Relaxed point defects in Ba2Te3Se3 (Cm)

Each is one defect in a periodic cell, named by the atoms that it adds and removes. Nearby atoms may have rearranged, and its site needn't be the most stable one. Unless it was free, the lattice is the bulk crystal's, which may come from another functional.

Se in place of one Ba atom (Ba11Se19Te18, charge -4), loosely relaxed in r2SCAN:
48
Lattice="0 10.9549 0 -10.8428 0 4.2309 0.0753 0 12.8786" pbc="T T T"
Se -3.2 5.552 2.059
Te -2.104 0.068 2.168
Se -0.072 7.563 2.251
Se -0.06 3.526 2.625
Te -5.38 5.429 3.75
Se -8.753 3.196 4.17
Ba -2.866 2.951 4.274
Ba -8.433 8.105 4.305
Ba -2.684 8.101 4.269
Te -0.005 5.608 4.648
Te -10.628 4.972 4.711
Te -5.442 10.88 4.929
Te -7.462 4.857 5.898
Se -0.067 3.514 6.319
Se -5.403 2.006 6.446
Se -3.377 5.552 6.363
Se 0.019 7.676 6.433
Se -5.52 8.736 6.378
Te -2.153 0.038 6.466
Se -8.746 10.887 6.484
Te -10.741 0.021 8.155
Te -5.453 5.669 8.161
Ba -8.093 2.547 8.445
Ba -2.914 3.065 8.492
Ba -2.677 7.963 8.587
Ba -8.241 8.372 8.56
Te 0.01 5.455 8.826
Te -5.332 10.949 9.187
Se -0.204 3.297 10.203
Te -7.428 5.504 10.608
Se 0.056 7.482 10.597
Se -5.394 2.135 10.663
Se -5.413 8.849 10.69
Te -2.043 10.941 10.683
Se -8.644 0.068 10.785
Se -3.065 5.534 10.878
Te -5.199 5.558 12.447
Te -10.739 10.954 12.407
Ba -2.563 2.948 12.802
Ba -8.169 8.433 12.81
Ba -2.461 8.084 12.894
Ba -8.1 2.51 13.199
Te -5.209 0.004 13.456
Te -7.422 5.6 14.717
Se -5.265 2.137 14.908
Se -5.338 8.846 14.927
Se -8.611 10.798 15.127
Te -10.674 10.942 16.719

Se in place of one Ba atom (Ba11Se19Te18, charge +1, atomic moments summing to 0.6 μB), loosely relaxed in r2SCAN:
48
Lattice="0 10.9549 0 -10.8428 0 4.2309 0.0753 0 12.8786" pbc="T T T"
Te -2.159 0.016 2.076
Se -3.213 5.477 2.094
Te -5.284 5.423 3.698
Te 0.007 -0.001 3.868
Ba -8.29 8.399 4.121
Ba -2.751 2.881 4.223
Ba -2.766 8.044 4.235
Te -5.539 10.86 4.636
Te -10.74 5.487 4.714
Se -8.058 2.754 5.781
Se -5.585 2.009 6.172
Se -10.769 3.409 6.216
Te -7.449 5.375 6.157
Se -5.578 8.801 6.215
Se -10.82 7.56 6.255
Se -0.023 7.596 6.308
Te -2.231 0.007 6.374
Se -0.07 3.372 6.381
Se -8.801 0.037 6.45
Se -3.286 5.437 6.478
Te -5.374 5.396 8.078
Te -0.016 10.924 8.215
Ba -2.664 8.046 8.525
Ba -2.668 2.889 8.585
Ba -8.155 8.402 8.561
Ba -8.172 2.478 8.918
Te -10.773 5.456 9.095
Te -5.35 10.945 9.168
Se -0.044 3.383 10.629
Se -5.436 8.804 10.577
Se -5.39 2.084 10.69
Te -7.551 5.463 10.653
Se -3.315 5.499 10.685
Se -0.012 7.56 10.657
Te -2.129 10.925 10.672
Se -8.738 10.892 10.857
Te -5.346 5.468 12.407
Ba -2.702 2.899 12.788
Ba -2.681 8.073 12.801
Ba -8.12 8.316 12.812
Ba -8.093 2.535 13.152
Te -10.766 5.46 13.372
Te -5.265 10.935 13.429
Se -5.318 2.058 14.935
Te -7.461 5.487 14.917
Se -5.395 8.832 14.938
Se -8.768 10.873 14.93
Te -10.737 0.073 16.635

Se in place of one Ba atom (Ba11Se19Te18, charge +3, atomic moments summing to 0.6 μB), loosely relaxed in r2SCAN:
48
Lattice="0 10.9549 0 -10.8428 0 4.2309 0.0753 0 12.8786" pbc="T T T"
Te -2.117 0.055 2.095
Se -3.219 5.489 2.113
Te -5.286 5.431 3.71
Te 0.02 0.003 3.896
Ba -8.303 8.394 4.117
Ba -2.74 2.923 4.274
Ba -2.748 8.061 4.257
Te -5.56 10.881 4.642
Te -10.716 5.467 4.692
Se -8.064 2.779 5.705
Se -5.58 2.023 6.177
Se -10.708 3.4 6.191
Te -7.441 5.343 6.167
Se -10.826 7.529 6.231
Se -5.605 8.825 6.203
Se -0.03 7.576 6.309
Te -2.234 0.028 6.389
Se -0.037 3.363 6.373
Se -8.8 0.007 6.509
Se -3.302 5.47 6.492
Te -5.38 5.378 8.101
Te -0.012 10.937 8.205
Ba -2.674 8.072 8.539
Ba -2.667 2.914 8.573
Ba -8.157 8.338 8.568
Ba -8.119 2.449 8.88
Te -10.757 5.444 9.096
Te 0.053 5.466 9.129
Te -5.328 10.905 9.187
Se -0.042 3.397 10.622
Se -5.462 8.785 10.603
Te -2.098 0.029 10.712
Se -5.36 2.029 10.707
Te -7.547 5.421 10.667
Se -3.338 5.52 10.691
Se -0.035 7.55 10.652
Se -8.768 10.868 10.821
Te -5.349 5.439 12.418
Ba -2.69 2.943 12.777
Ba -2.681 8.069 12.817
Ba -8.189 8.276 12.777
Ba -8.144 2.577 13.113
Te -5.309 10.912 13.394
Se -5.301 1.997 14.905
Te -7.458 5.519 14.949
Se -5.421 8.848 14.914
Se -8.771 10.865 14.914
Te -10.701 0.142 16.635

Se in place of one Ba atom (Ba11Se19Te18, charge -1, atomic moments summing to 0.6 μB), loosely relaxed in r2SCAN:
48
Lattice="0 10.9549 0 -10.8428 0 4.2309 0.0753 0 12.8786" pbc="T T T"
Se -0.208 3.421 2.118
Se -3.27 5.514 2.082
Se -0.021 7.595 2.06
Te -2.158 10.953 2.051
Te -5.328 5.506 3.673
Ba -8.294 8.448 4.126
Ba -2.787 2.903 4.194
Ba -2.758 8.071 4.221
Te -10.804 5.455 4.831
Te 0.026 5.48 4.847
Te -5.417 10.856 4.803
Se -7.826 3.07 5.451
Te -7.535 5.473 6.154
Se -0.05 3.36 6.322
Se -0.028 7.608 6.335
Se -5.506 8.749 6.3
Te -2.161 0.005 6.384
Se -5.254 1.966 6.361
Se -8.722 10.889 6.43
Se -3.264 5.458 6.46
Te -5.363 5.424 8.04
Te -10.787 10.905 8.023
Ba -2.649 2.871 8.546
Ba -2.691 8.038 8.522
Ba -8.21 2.484 8.556
Ba -8.18 8.425 8.57
Te -5.356 10.917 9.154
Se -5.421 2.098 10.603
Se -0.028 3.381 10.612
Te -7.575 5.437 10.602
Se -0.009 7.598 10.632
Se -5.43 8.797 10.623
Se -3.302 5.481 10.695
Te -2.093 10.952 10.657
Se -8.68 0.002 10.786
Te -5.373 5.467 12.372
Te -10.786 10.906 12.381
Ba -2.694 2.908 12.79
Ba -2.655 8.063 12.803
Ba -8.129 8.355 12.798
Ba -8.081 2.568 13.033
Te -5.271 0.001 13.441
Te -10.775 5.474 13.378
Se -5.33 2.102 14.916
Te -7.509 5.505 14.887
Se -5.41 8.843 14.926
Se -8.669 10.943 14.954
Te -10.68 0.108 16.609

Se in place of one Ba atom (Ba11Se19Te18, charge -3, atomic moments summing to 0.6 μB), loosely relaxed in r2SCAN:
48
Lattice="0 10.9549 0 -10.8428 0 4.2309 0.0753 0 12.8786" pbc="T T T"
Te -2.138 0.033 2.131
Se -3.3 5.532 2.133
Se -0.081 7.495 2.143
Se -0.186 3.406 2.567
Te -5.411 5.524 3.703
Ba -2.65 8.108 4.232
Ba -2.968 2.898 4.296
Ba -8.368 8.33 4.25
Se -8.422 2.941 4.449
Te -0.025 5.55 4.686
Te -10.173 4.751 4.795
Te -5.477 0.019 4.932
Se -0.096 3.433 6.282
Te -7.507 5.368 6.288
Te -2.167 0.022 6.434
Se -3.27 5.546 6.413
Se -0.001 7.632 6.382
Se -5.474 8.824 6.351
Se -5.412 2.077 6.491
Se -8.765 10.838 6.513
Te -10.791 0 8.136
Te -5.286 5.556 8.12
Ba -8.184 2.532 8.355
Ba -2.792 2.969 8.498
Ba -8.3 8.296 8.511
Ba -2.67 8.046 8.565
Te 0.04 5.481 8.934
Te -5.347 10.943 9.162
Se -0.128 3.317 10.293
Se -5.393 2.124 10.637
Te -7.49 5.441 10.609
Se 0.019 7.531 10.589
Se -8.663 0.047 10.74
Se -5.413 8.833 10.65
Te -2.081 10.944 10.672
Se -3.116 5.51 10.908
Te -5.293 5.523 12.402
Te -10.741 10.95 12.358
Ba -2.619 2.886 12.83
Ba -8.122 8.416 12.783
Ba -2.473 8.1 12.889
Ba -8.102 2.577 13.04
Te -5.247 0.005 13.433
Se -5.307 2.153 14.844
Te -7.541 5.6 14.826
Se -5.386 8.879 14.949
Se -8.656 10.904 15.025
Te -10.685 0.081 16.655

Se in place of one Te atom (Ba12Se19Te17, charge -2), loosely relaxed in r2SCAN:
48
Lattice="0 10.9549 0 -10.8428 0 4.2309 0.0753 0 12.8786" pbc="T T T"
Te -2.132 10.935 1.948
Se -0.034 3.351 2.085
Se -0.036 7.594 2.104
Se -3.267 5.473 2.167
Te -5.348 5.45 3.774
Te -0.159 10.945 4.142
Ba -2.765 2.733 4.21
Ba -2.789 8.195 4.192
Ba -8.129 2.572 4.314
Ba -8.162 8.374 4.303
Te -5.522 10.949 4.807
Te -10.812 5.473 4.864
Se -2.23 10.925 5.872
Se -5.386 2.092 6.33
Se -5.424 8.851 6.317
Se -0.001 3.336 6.364
Te -7.525 5.482 6.39
Se -0.001 7.609 6.382
Se -8.731 0.011 6.525
Se -3.225 5.476 6.463
Te -5.271 5.467 8.099
Ba -2.6 2.662 8.398
Ba -2.615 8.311 8.365
Ba -8.149 2.51 8.555
Ba -8.186 8.446 8.55
Te -5.344 10.952 9.088
Te -10.797 5.472 9.151
Se -5.361 2.104 10.591
Se -5.396 8.851 10.586
Se -8.837 0.013 10.688
Se 0.014 3.355 10.68
Te -7.551 5.481 10.663
Se -3.223 5.475 10.671
Se 0.014 7.595 10.693
Te -1.907 10.943 10.698
Te -5.278 5.458 12.328
Te -10.783 0.004 12.652
Ba -2.684 2.909 12.795
Ba -2.691 8.034 12.78
Ba -8.192 2.436 12.877
Ba -8.234 8.527 12.861
Te -5.368 0 13.346
Te -10.749 5.475 13.455
Se -5.417 8.834 14.825
Se -5.382 2.114 14.85
Te -7.503 5.475 14.903
Se -8.496 0.009 15.294
Te -10.571 0.002 16.914

Se in place of one Te atom (Ba12Se19Te17, charge -4), relaxed in r2SCAN:
48
Lattice="0 10.9549 0 -10.8428 0 4.2309 0.0753 0 12.8786" pbc="T T T"
Te -2.123 10.944 1.934
Se -0.045 3.305 2.081
Se -0.019 7.641 2.112
Se -3.222 5.485 2.195
Te -5.366 5.456 3.673
Te -0.182 10.915 3.968
Ba -7.912 2.629 4.199
Ba -7.935 8.303 4.173
Ba -2.828 2.634 4.312
Ba -2.76 8.308 4.294
Te -10.753 5.466 4.899
Te -5.363 10.936 5.783
Se -8.251 10.943 6.059
Se -5.421 8.296 6.261
Se -2.788 0.003 6.445
Se -5.446 2.601 6.365
Se -0.083 3.288 6.402
Se -0.064 7.652 6.432
Te -7.608 5.468 6.457
Se -3.234 5.461 6.538
Te -5.305 5.465 8.143
Te -0.004 10.93 8.21
Ba -8.27 2.41 8.402
Ba -2.848 8.255 8.439
Ba -8.205 8.52 8.387
Ba -2.816 2.697 8.472
Te -5.492 0.056 9.163
Te -10.812 5.474 9.234
Se -8.782 0 10.618
Te -7.619 5.489 10.616
Se -5.473 8.854 10.625
Te -1.924 10.949 10.65
Se -5.45 2.175 10.702
Se 0.026 3.343 10.68
Se -3.199 5.512 10.696
Te -5.307 5.485 12.278
Ba -8.24 2.409 12.785
Ba -2.672 2.928 12.798
Ba -2.634 8.061 12.798
Ba -8.24 8.542 12.77
Te -5.329 0.004 13.301
Te -10.771 5.472 13.469
Se -5.343 2.137 14.78
Te -7.519 5.462 14.783
Se -5.354 8.824 14.759
Se -10.778 7.594 14.944
Se -8.387 0.004 15.186
Te -10.416 10.941 16.856

Se in place of one Te atom (Ba12Se19Te17, charge -1, atomic moments summing to 0.6 μB), loosely relaxed in r2SCAN:
48
Lattice="0 10.9549 0 -10.8428 0 4.2309 0.0753 0 12.8786" pbc="T T T"
Te -2.136 10.953 2.009
Se -0.041 3.353 2.082
Se -0.036 7.594 2.095
Se -3.267 5.481 2.185
Te -5.356 5.466 3.776
Te -0.082 10.928 4.036
Ba -8.132 2.577 4.27
Ba -2.737 2.797 4.269
Ba -2.739 8.149 4.262
Ba -8.155 8.386 4.265
Te -5.406 10.949 4.833
Te -10.779 5.472 4.857
Se -2.131 10.945 6.063
Se -5.404 2.095 6.342
Se -5.425 8.85 6.329
Se -0.009 3.345 6.373
Te -7.54 5.461 6.358
Se -0.012 7.606 6.385
Se -8.762 0.012 6.466
Se -3.244 5.477 6.471
Te -5.313 5.469 8.088
Te 0.044 10.948 8.239
Ba -8.146 2.553 8.528
Ba -2.656 2.771 8.477
Ba -2.665 8.174 8.464
Ba -8.174 8.41 8.524
Te -5.309 10.947 9.109
Te -10.773 5.473 9.152
Se -5.393 2.104 10.605
Te -7.544 5.464 10.64
Se -5.417 8.845 10.602
Se -8.778 0.012 10.679
Se 0.007 3.352 10.67
Se -3.23 5.476 10.698
Se 0.01 7.596 10.679
Te -2.013 10.946 10.661
Te -5.299 5.467 12.346
Ba -8.171 2.496 12.833
Ba -2.694 2.9 12.828
Ba -2.692 8.042 12.822
Ba -8.196 8.467 12.829
Te -5.303 -0.001 13.392
Te -10.742 5.473 13.447
Se -5.392 2.115 14.886
Te -7.502 5.465 14.903
Se -5.412 8.838 14.869
Se -8.576 0.012 15.175
Te -10.671 10.939 16.801

Se in place of one Te atom (Ba12Se19Te17, charge -3, atomic moments summing to 0.6 μB), loosely relaxed in r2SCAN:
48
Lattice="0 10.9549 0 -10.8428 0 4.2309 0.0753 0 12.8786" pbc="T T T"
Te -2.144 10.933 1.963
Se -0.035 3.313 2.086
Se -0.021 7.636 2.1
Se -3.24 5.486 2.2
Te -5.374 5.442 3.705
Te -0.165 10.932 3.969
Ba -7.97 2.635 4.205
Ba -8.005 8.29 4.187
Ba -2.783 2.684 4.292
Ba -2.744 8.254 4.276
Te -10.764 5.47 4.898
Te -5.356 10.942 5.548
Se -8.216 10.943 6.127
Se -5.443 8.402 6.333
Se -5.447 2.509 6.42
Se -0.066 3.305 6.396
Te -7.605 5.473 6.417
Se -0.056 7.642 6.405
Se -2.822 10.946 6.355
Se -3.243 5.47 6.497
Te -5.315 5.466 8.102
Te -0.04 10.941 8.2
Ba -8.243 2.431 8.432
Ba -2.776 8.236 8.447
Ba -8.212 8.512 8.429
Ba -2.749 2.724 8.466
Te -5.395 0.037 9.199
Te -10.811 5.472 9.208
Se -8.795 0.005 10.625
Te -7.597 5.49 10.613
Se -5.452 8.854 10.639
Se -5.435 2.143 10.693
Se 0.026 3.353 10.685
Se -3.209 5.5 10.691
Se 0.043 7.598 10.692
Te -1.908 10.941 10.666
Te -5.304 5.464 12.285
Ba -8.234 2.415 12.8
Ba -2.671 2.924 12.818
Ba -2.654 8.059 12.808
Ba -8.245 8.541 12.784
Te -5.336 0.001 13.344
Te -10.759 5.472 13.461
Se -5.362 2.139 14.806
Te -7.516 5.475 14.807
Se -5.38 8.816 14.779
Se -8.43 0.005 15.197
Te -10.464 0.005 16.847
